Relaxed structures: P-4m2 InGaSb2(100) [zincblende (110)] on Pmc21 ScAlN2(100) [wurtzite (11-20)]

4 cells of InGaSb2(100) on 4 of ScAlN2(100), with [011] along [01-1]; the film is strained by +4.2% and −1.4% in the plane and −0.4% along its normal. The learned potential PET-MAD placed the film on the substrate, for up to three pairs of terminations. DFT then relaxed up to 6 Å on each side of the interface, with the rest of the substrate held and the rest of the film rigid, and the same atoms of each slab alone.

The interface (48 Al, 20 Ga, 20 In, 96 N, 40 Sb and 48 Sc atoms), relaxed in r2SCAN+rVV10:
272
Lattice="4.9339 5.9155 0 -9.8678 11.8311 0 0 0 53.76" pbc="T T F"
Sc -0.033 4.91 6.709
Sc -2.5 6.927 6.708
Sc 2.434 6.927 6.708
Sc -4.967 10.825 6.709
Sc -0.033 10.825 6.709
Sc -7.434 12.842 6.708
Sc -2.5 12.842 6.708
Sc -4.967 16.741 6.709
N -0.392 0.983 6.843
N -2.856 4.938 6.843
N 2.078 4.938 6.843
N -5.326 6.899 6.843
N -0.392 6.899 6.843
N -7.79 10.853 6.843
N -2.856 10.853 6.843
N -5.326 12.814 6.843
N -0.512 3.794 8.345
N -2.982 8.04 8.345
N 1.952 8.04 8.345
N -5.446 9.71 8.345
N -0.512 9.709 8.345
N -7.916 13.956 8.345
N -2.982 13.956 8.345
N -5.446 15.625 8.345
Al 0.052 1.985 8.387
Al -2.413 3.933 8.387
Al 2.521 3.933 8.387
Al -4.882 7.901 8.387
Al 0.052 7.901 8.387
Al -7.347 9.849 8.387
Al -2.413 9.849 8.387
Al -4.882 13.816 8.387
Sc -0.01 4.878 10.05
Sc -2.48 6.955 10.048
Sc 2.454 6.955 10.048
Sc -4.944 10.793 10.05
Sc -0.01 10.793 10.05
Sc -7.414 12.87 10.048
Sc -2.48 12.87 10.048
Sc -4.944 16.709 10.05
N -0.313 1.086 10.074
N -2.78 4.832 10.074
N 2.154 4.832 10.074
N -5.247 7.002 10.074
N -0.313 7.002 10.074
N -7.714 10.748 10.074
N -2.78 10.747 10.074
N -5.247 12.917 10.074
Al 0.092 2.013 11.712
N -0.497 3.784 11.712
Al -2.375 3.903 11.712
Al 2.559 3.903 11.712
Al -4.842 7.928 11.712
Al 0.092 7.928 11.712
N -2.964 8.047 11.712
N 1.97 8.047 11.712
N -5.431 9.699 11.712
N -0.497 9.699 11.712
Al -7.309 9.818 11.712
Al -2.375 9.818 11.712
Al -4.842 13.844 11.712
N -7.898 13.963 11.712
N -2.964 13.963 11.712
N -5.431 15.615 11.712
N -0.308 1.085 13.373
N -2.775 4.83 13.373
N 2.159 4.83 13.373
Sc -0.003 4.878 13.373
N -5.242 7.001 13.373
Sc -2.47 6.953 13.373
N -0.308 7.001 13.373
Sc 2.464 6.953 13.373
N -7.709 10.746 13.373
N -2.775 10.746 13.373
Sc -4.937 10.793 13.373
Sc -0.003 10.793 13.373
Sc -7.404 12.869 13.373
N -5.242 12.917 13.373
Sc -2.47 12.869 13.373
Sc -4.937 16.709 13.373
Al 0.092 2.013 15.033
N -0.497 3.784 15.033
Al -2.375 3.903 15.033
Al 2.559 3.903 15.033
Al -4.842 7.928 15.033
Al 0.092 7.928 15.033
N -2.964 8.047 15.033
N 1.97 8.047 15.033
N -5.431 9.699 15.033
N -0.497 9.699 15.033
Al -7.309 9.818 15.033
Al -2.375 9.818 15.033
Al -4.842 13.844 15.033
N -7.898 13.963 15.033
N -2.964 13.963 15.033
N -5.431 15.615 15.033
N -0.308 1.085 16.694
N -2.775 4.83 16.694
N 2.159 4.83 16.694
Sc -0.003 4.878 16.694
N -5.242 7.001 16.694
Sc -2.47 6.953 16.694
N -0.308 7.001 16.694
Sc 2.464 6.953 16.694
N -7.709 10.746 16.694
N -2.775 10.746 16.694
Sc -4.937 10.793 16.694
Sc -0.003 10.793 16.694
Sc -7.404 12.869 16.694
N -5.242 12.917 16.694
Sc -2.47 12.869 16.694
Sc -4.937 16.709 16.694
Al 0.092 2.013 18.355
N -0.497 3.784 18.355
Al -2.375 3.903 18.355
Al 2.559 3.903 18.355
Al -4.842 7.928 18.355
Al 0.092 7.928 18.355
N -2.964 8.047 18.355
N 1.97 8.047 18.355
N -5.431 9.699 18.355
N -0.497 9.699 18.355
Al -7.309 9.818 18.355
Al -2.375 9.818 18.355
Al -4.842 13.844 18.355
N -7.898 13.963 18.355
N -2.964 13.963 18.355
N -5.431 15.615 18.355
N -0.308 1.085 20.016
N -2.775 4.83 20.016
N 2.159 4.83 20.016
Sc -0.003 4.878 20.016
N -5.242 7.001 20.016
Sc -2.47 6.953 20.016
N -0.308 7.001 20.016
Sc 2.464 6.953 20.016
N -7.709 10.746 20.016
N -2.775 10.746 20.016
Sc -4.937 10.793 20.016
Sc -0.003 10.793 20.016
Sc -7.404 12.869 20.016
N -5.242 12.917 20.016
Sc -2.47 12.869 20.016
Sc -4.937 16.709 20.016
Al -2.369 3.892 21.601
Al 0.074 7.931 21.636
N 1.94 8.062 21.62
N -0.456 9.713 21.645
Al 0.068 1.995 21.656
N -0.503 3.776 21.69
Al 2.512 3.835 21.656
Al -4.784 7.988 21.654
N -2.893 8.074 21.7
N -5.409 9.745 21.704
Al -7.314 9.815 21.687
Al -2.313 9.845 21.659
Al -4.866 13.816 21.684
N -7.916 13.882 21.742
N -5.461 15.605 21.704
N -2.949 13.91 21.762
Sc 2.385 6.775 23.147
N -0.42 1.018 23.212
N -2.735 4.932 23.18
Sc 0.085 10.894 23.219
N 1.948 4.723 23.275
N -0.313 6.95 23.265
N -5.037 7.096 23.333
N -7.852 10.73 23.291
N -5.418 12.848 23.296
Sc -2.459 7.037 23.419
Sc -4.804 10.798 23.413
N -2.534 10.788 23.363
Sc -5.044 16.68 23.438
Sc -0.226 4.826 23.455
Sc -7.626 12.811 23.498
Sc -2.272 12.909 23.468
Al -4.897 13.968 24.642
Al 2.388 3.695 24.721
Al -2.816 3.761 24.693
Al 0.367 7.79 24.828
N 2.226 7.833 24.8
N 0.059 9.621 24.822
Al -7.269 9.798 24.834
Al -0.64 1.972 24.898
N -5.468 9.68 24.891
Al -1.853 9.911 24.938
Al -4.705 8.072 24.968
N -3.141 13.969 25.027
N -5.731 15.483 24.988
N 1.372 2.229 25.12
N -1.016 3.894 25.2
N -2.806 8.278 25.233
Sb -1.062 12.066 26.682
Ga 4.561 6.1 26.884
Ga -0.613 4.236 27.039
Ga -2.906 13.91 27.027
Ga -2.414 7.954 27.092
Sb -0.124 6.791 27.196
Sb -7.922 10.655 27.216
Sb 1.24 2.383 27.274
Sb -4.596 13.101 29.041
Sb -2.386 4.088 29.087
In -4.614 5.864 29.112
In -5.879 10.622 29.088
Sb -3.797 8.618 29.197
In -6.737 14.877 29.258
Sb 3.683 5.749 29.352
In 1.477 7.452 29.397
Sb 1.151 2.673 31.286
Ga -0.949 4.461 31.325
Sb -7.487 10.101 31.347
Sb -1.361 11.511 31.347
Ga -2.206 8.965 31.352
Ga -9.502 11.945 31.418
Ga -3.336 13.423 31.359
Sb -0.277 7.073 31.473
Sb -2.39 4.177 33.571
Sb 3.778 5.655 33.571
In -4.607 5.975 33.574
In 1.56 7.454 33.574
Sb -3.623 8.613 33.571
In -5.841 10.411 33.574
Sb -4.857 13.05 33.571
In -7.074 14.848 33.574
Sb 1.097 2.661 35.788
Ga -0.921 4.519 35.786
Sb -0.136 7.098 35.788
Ga -2.155 8.955 35.786
Sb -7.537 10.056 35.788
Sb -1.37 11.534 35.788
Ga -9.555 11.913 35.786
Ga -3.388 13.392 35.786
Sb -2.39 4.177 38
Sb 3.778 5.655 38
In -4.607 5.975 38.003
In 1.56 7.454 38.003
Sb -3.623 8.613 38
In -5.841 10.411 38.003
Sb -4.857 13.05 38
In -7.074 14.848 38.003
Sb 1.097 2.661 40.217
Ga -0.921 4.519 40.215
Sb -0.136 7.098 40.217
Ga -2.155 8.955 40.215
Sb -7.537 10.056 40.217
Sb -1.37 11.534 40.217
Ga -9.555 11.913 40.215
Ga -3.388 13.392 40.215
Sb -2.39 4.177 42.429
Sb 3.778 5.655 42.429
In -4.607 5.975 42.432
In 1.56 7.454 42.432
Sb -3.623 8.613 42.429
In -5.841 10.411 42.432
Sb -4.857 13.05 42.429
In -7.074 14.848 42.432
Sb 1.046 2.668 44.645
Sb -0.188 7.104 44.645
Sb -7.589 10.062 44.645
Sb -1.421 11.541 44.645
Ga -0.971 4.527 44.691
Ga -2.205 8.963 44.691
Ga -9.605 11.921 44.691
Ga -3.438 13.4 44.691
In -4.176 6.099 46.321
In 1.992 7.578 46.321
In -5.409 10.536 46.321
In -6.643 14.972 46.321
Sb -2.195 4.257 47.053
Sb 3.973 5.736 47.053
Sb -3.428 8.694 47.053
Sb -4.662 13.131 47.053

The strained slab of P-4m2 InGaSb2(100) [zincblende (110)] alone (20 Ga, 20 In and 40 Sb atoms), relaxed in r2SCAN+rVV10:
80
Lattice="4.9339 5.9155 0 -9.8678 11.8311 0 0 0 33.6" pbc="T T F"
Sb 1.26 2.689 6.582
Sb 0.027 7.126 6.583
Sb -7.374 10.084 6.582
Sb -1.207 11.563 6.582
Ga -0.468 4.613 7.429
Ga -1.701 9.051 7.429
Ga -9.102 12.008 7.429
Ga -2.935 13.487 7.429
In -4.634 5.935 8.984
In 1.534 7.414 8.984
In -5.867 10.372 8.984
In -7.101 14.809 8.984
Sb -2.409 4.143 9.171
Sb 3.759 5.622 9.171
Sb -3.642 8.58 9.171
Sb -4.876 13.017 9.171
Sb 1.131 2.647 11.284
Sb -0.102 7.083 11.284
Sb -7.503 10.041 11.284
Sb -1.336 11.52 11.284
Ga -0.899 4.499 11.356
Ga -2.132 8.936 11.356
Ga -9.533 11.894 11.356
Ga -3.366 13.373 11.356
Sb -2.386 4.15 13.537
Sb 3.781 5.629 13.537
In -4.604 5.948 13.54
In 1.564 7.427 13.54
Sb -3.62 8.586 13.537
In -5.837 10.385 13.54
Sb -4.853 13.023 13.537
In -7.071 14.821 13.54
Sb 1.1 2.634 15.754
Ga -0.918 4.492 15.752
Sb -0.133 7.071 15.754
Ga -2.151 8.929 15.752
Sb -7.534 10.029 15.754
Sb -1.366 11.508 15.754
Ga -9.552 11.886 15.752
Ga -3.385 13.365 15.752
Sb -2.386 4.15 17.966
Sb 3.781 5.629 17.966
In -4.604 5.948 17.969
In 1.564 7.427 17.969
Sb -3.62 8.586 17.966
In -5.837 10.385 17.969
Sb -4.853 13.023 17.966
In -7.071 14.821 17.969
Sb 1.1 2.634 20.183
Ga -0.918 4.492 20.181
Sb -0.133 7.071 20.183
Ga -2.151 8.929 20.181
Sb -7.534 10.029 20.183
Sb -1.366 11.508 20.183
Ga -9.552 11.886 20.181
Ga -3.385 13.365 20.181
Sb -2.386 4.15 22.395
Sb 3.781 5.629 22.395
In -4.604 5.948 22.398
In 1.564 7.427 22.398
Sb -3.62 8.586 22.395
In -5.837 10.385 22.398
Sb -4.853 13.023 22.395
In -7.071 14.821 22.398
Sb 1.049 2.641 24.61
Sb -0.184 7.078 24.61
Sb -7.585 10.036 24.61
Sb -1.418 11.514 24.61
Ga -0.968 4.5 24.657
Ga -2.201 8.936 24.657
Ga -9.602 11.894 24.657
Ga -3.435 13.373 24.657
In -4.172 6.072 26.287
In 1.995 7.551 26.287
In -5.406 10.509 26.287
In -6.639 14.945 26.287
Sb -2.191 4.231 27.019
Sb 3.976 5.709 27.019
Sb -3.425 8.667 27.019
Sb -4.658 13.104 27.019

The interface (48 Al, 20 Ga, 20 In, 96 N, 40 Sb and 48 Sc atoms), relaxed in r2SCAN+rVV10:
272
Lattice="4.9339 5.9155 0 -9.8678 11.8311 0 0 0 53.76" pbc="T T F"
Sc -0.033 4.91 6.576
Sc -2.5 6.927 6.575
Sc 2.434 6.927 6.575
Sc -4.967 10.825 6.576
Sc -0.033 10.825 6.576
Sc -7.434 12.842 6.575
Sc -2.5 12.842 6.575
Sc -4.967 16.741 6.576
N -0.392 0.983 6.71
N -2.856 4.938 6.71
N 2.078 4.938 6.71
N -5.326 6.899 6.71
N -0.392 6.899 6.71
N -7.79 10.853 6.71
N -2.856 10.853 6.71
N -5.326 12.814 6.71
N -0.512 3.794 8.213
N -2.982 8.04 8.212
N 1.952 8.04 8.212
N -5.446 9.71 8.213
N -0.512 9.709 8.213
N -7.916 13.956 8.212
N -2.982 13.956 8.212
N -5.446 15.625 8.213
Al 0.052 1.985 8.255
Al -2.413 3.933 8.254
Al 2.521 3.933 8.254
Al -4.882 7.901 8.255
Al 0.052 7.901 8.255
Al -7.347 9.849 8.254
Al -2.413 9.849 8.254
Al -4.882 13.816 8.255
N -0.313 1.086 9.941
N -2.78 4.832 9.941
N 2.154 4.832 9.941
Sc -0.01 4.878 9.917
N -5.247 7.002 9.941
Sc -2.48 6.955 9.915
N -0.313 7.002 9.941
Sc 2.454 6.955 9.915
N -7.714 10.748 9.941
N -2.78 10.747 9.941
Sc -4.944 10.793 9.917
Sc -0.01 10.793 9.917
Sc -7.414 12.87 9.915
N -5.247 12.917 9.941
Sc -2.48 12.87 9.915
Sc -4.944 16.709 9.917
Al 0.092 2.013 11.579
N -0.497 3.784 11.579
Al -2.375 3.903 11.579
Al 2.559 3.903 11.579
Al -4.842 7.928 11.579
Al 0.092 7.928 11.579
N -2.964 8.047 11.579
N 1.97 8.047 11.579
N -5.431 9.699 11.579
N -0.497 9.699 11.579
Al -7.309 9.818 11.579
Al -2.375 9.818 11.579
Al -4.842 13.844 11.579
N -7.898 13.963 11.579
N -2.964 13.963 11.579
N -5.431 15.615 11.579
N -0.308 1.085 13.24
N -2.775 4.83 13.24
N 2.159 4.83 13.24
Sc -0.003 4.878 13.24
N -5.242 7.001 13.24
Sc -2.47 6.953 13.24
N -0.308 7.001 13.24
Sc 2.464 6.953 13.24
N -7.709 10.746 13.24
N -2.775 10.746 13.24
Sc -4.937 10.793 13.24
Sc -0.003 10.793 13.24
Sc -7.404 12.869 13.24
N -5.242 12.917 13.24
Sc -2.47 12.869 13.24
Sc -4.937 16.709 13.24
Al 0.092 2.013 14.901
N -0.497 3.784 14.901
Al -2.375 3.903 14.901
Al 2.559 3.903 14.901
Al -4.842 7.928 14.901
Al 0.092 7.928 14.901
N -2.964 8.047 14.901
N 1.97 8.047 14.901
N -5.431 9.699 14.901
N -0.497 9.699 14.901
Al -7.309 9.818 14.901
Al -2.375 9.818 14.901
Al -4.842 13.844 14.901
N -7.898 13.963 14.901
N -2.964 13.963 14.901
N -5.431 15.615 14.901
N -0.308 1.085 16.561
N -2.775 4.83 16.561
N 2.159 4.83 16.561
Sc -0.003 4.878 16.561
N -5.242 7.001 16.561
Sc -2.47 6.953 16.561
N -0.308 7.001 16.561
Sc 2.464 6.953 16.561
N -7.709 10.746 16.561
N -2.775 10.746 16.561
Sc -4.937 10.793 16.561
Sc -0.003 10.793 16.561
Sc -7.404 12.869 16.561
N -5.242 12.917 16.561
Sc -2.47 12.869 16.561
Sc -4.937 16.709 16.561
Al 0.092 2.013 18.222
N -0.497 3.784 18.222
Al -2.375 3.903 18.222
Al 2.559 3.903 18.222
Al -4.842 7.928 18.222
Al 0.092 7.928 18.222
N -2.964 8.047 18.222
N 1.97 8.047 18.222
N -5.431 9.699 18.222
N -0.497 9.699 18.222
Al -7.309 9.818 18.222
Al -2.375 9.818 18.222
Al -4.842 13.844 18.222
N -7.898 13.963 18.222
N -2.964 13.963 18.222
N -5.431 15.615 18.222
N -0.308 1.085 19.883
N -2.775 4.83 19.883
N 2.159 4.83 19.883
Sc -0.003 4.878 19.883
N -5.242 7.001 19.883
Sc -2.47 6.953 19.883
N -0.308 7.001 19.883
Sc 2.464 6.953 19.883
N -7.709 10.746 19.883
N -2.775 10.746 19.883
Sc -4.937 10.793 19.883
Sc -0.003 10.793 19.883
Sc -7.404 12.869 19.883
N -5.242 12.917 19.883
Sc -2.47 12.869 19.883
Sc -4.937 16.709 19.883
Al 0.143 2.068 21.523
Al 2.61 3.92 21.519
Al -4.863 7.898 21.512
N -5.428 9.675 21.536
Al -2.42 9.737 21.529
Al -7.294 9.794 21.452
Al -4.849 13.842 21.51
N -2.986 13.966 21.495
N -5.4 15.617 21.505
N -0.484 3.829 21.588
Al -2.393 3.896 21.583
Al 0.062 7.898 21.551
N -2.98 7.952 21.612
N 1.974 7.995 21.621
N -0.523 9.689 21.585
N -7.838 13.979 21.569
N -7.674 10.828 23.014
Sc -2.565 12.659 23.02
N -5.347 6.909 23.053
N -5.202 12.833 23.143
Sc -4.836 16.801 23.071
N -0.147 1.166 23.211
N -2.92 4.778 23.245
N 2.371 4.867 23.21
N -0.504 6.933 23.161
N -2.961 10.587 23.177
Sc 0.091 4.894 23.294
Sc 2.633 6.978 23.322
Sc -5.139 10.71 23.304
Sc -0.125 10.745 23.332
Sc -7.337 12.908 23.267
Sc -2.716 6.867 23.372
Al 0.04 8.018 24.527
Al -7.73 9.633 24.5
Al -2.581 9.544 24.637
N -4.868 15.489 24.623
Al 0.314 2.229 24.686
Al 3.082 3.878 24.679
Al -5.557 7.869 24.733
Al -4.554 13.663 24.75
N -2.699 13.707 24.68
Al -2.342 3.814 24.826
N -0.529 3.771 24.813
N 1.796 7.995 24.89
N -0.821 9.52 24.929
N -5.923 9.768 24.98
N -7.729 14.125 24.974
N -3.555 8.055 25.059
In -0.621 11.535 26.527
Sb 3.651 5.562 26.846
In -5.704 10.101 27.108
In 1.824 7.619 27.157
Sb -3.814 8.029 27.24
Sb -5.139 12.808 27.203
In -7.361 14.474 27.207
Sb -3.022 4.477 27.331
Sb -0.232 6.986 29.041
Sb -7.752 9.801 29.052
Sb 0.585 2.456 29.162
Ga -1.244 4.543 29.229
Ga -2.184 8.828 29.204
Sb -1.631 11.417 29.17
Ga -4.865 17.503 29.154
Ga -3.628 13.183 29.32
In 1.348 7.24 31.337
Sb -3.834 8.394 31.312
In -6.096 10.156 31.312
In -7.404 14.603 31.294
Sb -2.633 3.984 31.408
Sb 3.523 5.391 31.359
In 0.097 11.685 31.354
Sb -5.176 12.828 31.416
Sb 0.853 2.451 33.562
Ga -1.165 4.308 33.56
Sb -0.381 6.887 33.562
Ga -2.399 8.745 33.56
Sb -7.781 9.845 33.562
Sb -1.614 11.324 33.562
Ga -3.632 13.182 33.56
Ga -4.866 17.618 33.56
Sb -2.634 3.966 35.774
Sb 3.534 5.445 35.774
In 1.316 7.243 35.777
Sb -3.867 8.403 35.774
In -6.085 10.201 35.777
In 0.083 11.68 35.777
Sb -5.101 12.839 35.774
In -7.318 14.638 35.777
Sb 0.853 2.451 37.991
Ga -1.165 4.308 37.989
Sb -0.381 6.887 37.991
Ga -2.399 8.745 37.989
Sb -7.781 9.845 37.991
Sb -1.614 11.324 37.991
Ga -3.632 13.182 37.989
Ga -4.866 17.618 37.989
Sb -2.634 3.966 40.203
Sb 3.534 5.445 40.203
In 1.316 7.243 40.206
Sb -3.867 8.403 40.203
In -6.085 10.201 40.206
In 0.083 11.68 40.206
Sb -5.101 12.839 40.203
In -7.318 14.638 40.206
Sb 0.853 2.451 42.42
Ga -1.165 4.308 42.418
Sb -0.381 6.887 42.42
Ga -2.399 8.745 42.418
Sb -7.781 9.845 42.42
Sb -1.614 11.324 42.42
Ga -3.632 13.182 42.418
Ga -4.866 17.618 42.418
Sb -2.686 3.959 44.585
Sb 3.482 5.438 44.585
Sb -3.919 8.396 44.585
Sb -5.153 12.833 44.585
In 1.246 7.23 44.734
In -6.155 10.187 44.734
In 0.013 11.666 44.734
In -7.388 14.624 44.734
Ga -0.75 4.429 46.318
Ga -1.983 8.866 46.318
Ga -9.384 11.824 46.318
Ga -3.217 13.303 46.318
Sb 0.988 2.514 47.147
Sb -0.245 6.95 47.147
Sb -7.646 9.908 47.147
Sb -1.479 11.387 47.147

The strained slab of P-4m2 InGaSb2(100) [zincblende (110)] alone (20 Ga, 20 In and 40 Sb atoms), relaxed in r2SCAN+rVV10:
80
Lattice="4.9339 5.9155 0 -9.8678 11.8311 0 0 0 33.6" pbc="T T F"
Sb -2.463 3.879 6.6
Sb 3.704 5.357 6.6
Sb -3.697 8.316 6.599
Sb -4.931 12.752 6.6
In -4.473 5.718 7.303
In 1.695 7.197 7.303
In -5.707 10.154 7.302
In -6.94 14.591 7.303
Sb 0.762 2.289 8.989
Ga -1.262 4.143 8.959
Sb -0.471 6.726 8.989
Ga -2.495 8.579 8.959
Sb -7.872 9.683 8.989
Sb -1.705 11.162 8.989
Ga -3.729 13.015 8.959
Ga -4.962 17.452 8.959
Sb -2.678 3.809 11.21
Sb 3.49 5.288 11.21
In 1.26 7.079 11.208
Sb -3.911 8.246 11.21
In -6.142 10.037 11.208
In 0.026 11.516 11.208
Sb -5.144 12.682 11.21
In -7.375 14.473 11.208
Sb 0.797 2.296 13.425
Ga -1.221 4.154 13.423
Sb -0.436 6.733 13.425
Ga -2.454 8.591 13.423
Sb -7.837 9.691 13.425
Sb -1.67 11.17 13.425
Ga -3.688 13.027 13.423
Ga -4.921 17.464 13.423
Sb -2.689 3.812 15.637
Sb 3.478 5.291 15.637
In 1.26 7.089 15.64
Sb -3.923 8.248 15.637
In -6.14 10.047 15.64
In 0.027 11.526 15.64
Sb -5.156 12.685 15.637
In -7.374 14.483 15.64
Sb 0.797 2.296 17.854
Ga -1.221 4.154 17.852
Sb -0.436 6.733 17.854
Ga -2.454 8.591 17.852
Sb -7.837 9.691 17.854
Sb -1.67 11.17 17.854
Ga -3.688 13.027 17.852
Ga -4.921 17.464 17.852
Sb -2.689 3.812 20.066
Sb 3.478 5.291 20.066
In 1.26 7.089 20.069
Sb -3.923 8.248 20.066
In -6.14 10.047 20.069
In 0.027 11.526 20.069
Sb -5.156 12.685 20.066
In -7.374 14.483 20.069
Sb 0.797 2.296 22.283
Ga -1.221 4.154 22.281
Sb -0.436 6.733 22.283
Ga -2.454 8.591 22.281
Sb -7.837 9.691 22.283
Sb -1.67 11.17 22.283
Ga -3.688 13.027 22.281
Ga -4.921 17.464 22.281
Sb -2.741 3.805 24.448
Sb 3.426 5.284 24.448
Sb -3.975 8.242 24.448
Sb -5.208 12.678 24.448
In 1.19 7.075 24.597
In -6.21 10.033 24.597
In -0.043 11.512 24.597
In -7.444 14.47 24.597
Ga -0.806 4.275 26.181
Ga -2.039 8.712 26.181
Ga -9.44 11.669 26.181
Ga -3.273 13.148 26.181
Sb 0.933 2.359 27.009
Sb -0.301 6.796 27.009
Sb -7.702 9.754 27.009
Sb -1.534 11.233 27.009
